Relaxed crystal structures

Ba3NTe (Pm-3m), relaxed in r2SCAN:
{"group": "Pm-3m", "cell": {"a": 5.481}, "sites": [["Ba", "3c", 0, 0.5, 0.5], ["Te", "1a", 0, 0, 0], ["N", "1b", 0.5, 0.5, 0.5]]}

Ba3NTe (Cmcm), relaxed in r2SCAN:
{"group": "Cmcm", "cell": {"a": 5.386, "b": 26.239, "c": 5.262}, "sites": [["Ba", "4c", 0, 0.9329, 0.25], ["Ba", "4c", 0, 0.5755, 0.25], ["Ba", "4c", 0, 0.186, 0.25], ["Te", "4c", 0, 0.3286, 0.25], ["N", "4c", 0, 0.0923, 0.25]]}

Ba3SbN (Cmcm), relaxed in r2SCAN:
{"group": "Cmcm", "cell": {"a": 5.636, "b": 22.537, "c": 5.661}, "sites": [["Ba", "4c", 0, 0.9413, 0.25], ["Ba", "4c", 0, 0.5704, 0.25], ["Ba", "4c", 0, 0.1832, 0.25], ["Sb", "4c", 0, 0.3433, 0.25], ["N", "4c", 0, 0.0662, 0.25]]}

Ba3NTe (Cmcm), relaxed in r2SCAN:
{"group": "Cmcm", "cell": {"a": 5.347, "b": 51.937, "c": 5.221}, "sites": [["Ba", "4c", 0, 0.9654, 0.25], ["Ba", "4c", 0, 0.5407, 0.25], ["Ba", "4c", 0, 0.0981, 0.25], ["Ba", "4c", 0, 0.8401, 0.25], ["Ba", "4c", 0, 0.6607, 0.25], ["Ba", "4c", 0, 0.2183, 0.25], ["Te", "4c", 0, 0.3909, 0.25], ["Te", "4c", 0, 0.2902, 0.25], ["N", "4c", 0, 0.0522, 0.25], ["N", "4c", 0, 0.1709, 0.25]]}

Ba3PtN (Cmcm), relaxed in r2SCAN:
{"group": "Cmcm", "cell": {"a": 5.436, "b": 45.497, "c": 5.069}, "sites": [["Ba", "4c", 0, 0.9742, 0.25], ["Ba", "4c", 0, 0.5514, 0.25], ["Ba", "4c", 0, 0.0982, 0.25], ["Ba", "4c", 0, 0.8436, 0.25], ["Ba", "4c", 0, 0.6615, 0.25], ["Ba", "4c", 0, 0.2232, 0.25], ["Pt", "4c", 0, 0.3968, 0.25], ["Pt", "4c", 0, 0.2934, 0.25], ["N", "4c", 0, 0.0419, 0.25], ["N", "4c", 0, 0.1693, 0.25]]}

Ba3NSe (Cmcm), relaxed in r2SCAN:
{"group": "Cmcm", "cell": {"a": 5.189, "b": 52.524, "c": 5.12}, "sites": [["Ba", "4c", 0, 0.9624, 0.25], ["Ba", "4c", 0, 0.5405, 0.25], ["Ba", "4c", 0, 0.1022, 0.25], ["Ba", "4c", 0, 0.8353, 0.25], ["Ba", "4c", 0, 0.6656, 0.25], ["Ba", "4c", 0, 0.2225, 0.25], ["Se", "4c", 0, 0.3793, 0.25], ["Se", "4c", 0, 0.289, 0.25], ["N", "4c", 0, 0.0568, 0.25], ["N", "4c", 0, 0.1763, 0.25]]}

Sr3NTe (Cmcm), relaxed in r2SCAN:
{"group": "Cmcm", "cell": {"a": 5.087, "b": 47.726, "c": 5.031}, "sites": [["Sr", "4c", 0, 0.966, 0.25], ["Sr", "4c", 0, 0.5385, 0.25], ["Sr", "4c", 0, 0.0988, 0.25], ["Sr", "4c", 0, 0.8401, 0.25], ["Sr", "4c", 0, 0.6602, 0.25], ["Sr", "4c", 0, 0.2172, 0.25], ["Te", "4c", 0, 0.3902, 0.25], ["Te", "4c", 0, 0.2887, 0.25], ["N", "4c", 0, 0.0497, 0.25], ["N", "4c", 0, 0.166, 0.25]]}

Ba3NTe (Cmcm), relaxed in r2SCAN:
{"group": "Cmcm", "cell": {"a": 5.339, "b": 75.262, "c": 5.25}, "sites": [["Ba", "4c", 0, 0.9761, 0.25], ["Ba", "4c", 0, 0.5279, 0.25], ["Ba", "4c", 0, 0.0675, 0.25], ["Ba", "4c", 0, 0.8898, 0.25], ["Ba", "4c", 0, 0.6109, 0.25], ["Ba", "4c", 0, 0.1496, 0.25], ["Ba", "4c", 0, 0.8119, 0.25], ["Ba", "4c", 0, 0.6885, 0.25], ["Ba", "4c", 0, 0.2281, 0.25], ["Te", "4c", 0, 0.4253, 0.25], ["Te", "4c", 0, 0.3488, 0.25], ["Te", "4c", 0, 0.2776, 0.25], ["N", "4c", 0, 0.0358, 0.25], ["N", "4c", 0, 0.1175, 0.25], ["N", "4c", 0, 0.195, 0.25]]}

Ba3NTe (Cmcm), relaxed in PBEsol:
{"group": "Cmcm", "cell": {"a": 5.293, "b": 49.921, "c": 5.139}, "sites": [["Ba", "4c", 0, 0.9671, 0.25], ["Ba", "4c", 0, 0.5409, 0.25], ["Ba", "4c", 0, 0.0977, 0.25], ["Ba", "4c", 0, 0.8421, 0.25], ["Ba", "4c", 0, 0.6587, 0.25], ["Ba", "4c", 0, 0.2182, 0.25], ["Te", "4c", 0, 0.3949, 0.25], ["Te", "4c", 0, 0.2915, 0.25], ["N", "4c", 0, 0.0501, 0.25], ["N", "4c", 0, 0.1692, 0.25]]}

Ba3NTe (P63/mmc), relaxed in r2SCAN:
{"group": "P6_3/mmc", "cell": {"a": 7.514, "c": 6.632}, "sites": [["Ba", "6h", 0.1603, 0.3206, 0.25], ["Te", "2d", "1/3", "2/3", 0.75], ["N", "2a", 0, 0, 0]]}

Ba3NTe (Imma), relaxed in r2SCAN:
{"group": "Imma", "cell": {"a": 6.845, "b": 7.491, "c": 14.759}, "sites": [["Ba", "4e", 0, 0.25, 0.1091], ["Ba", "8h", 0, 0.0099, 0.3269], ["N", "4c", 0.25, 0.25, 0.25], ["Te", "4e", 0, 0.25, 0.8684]]}
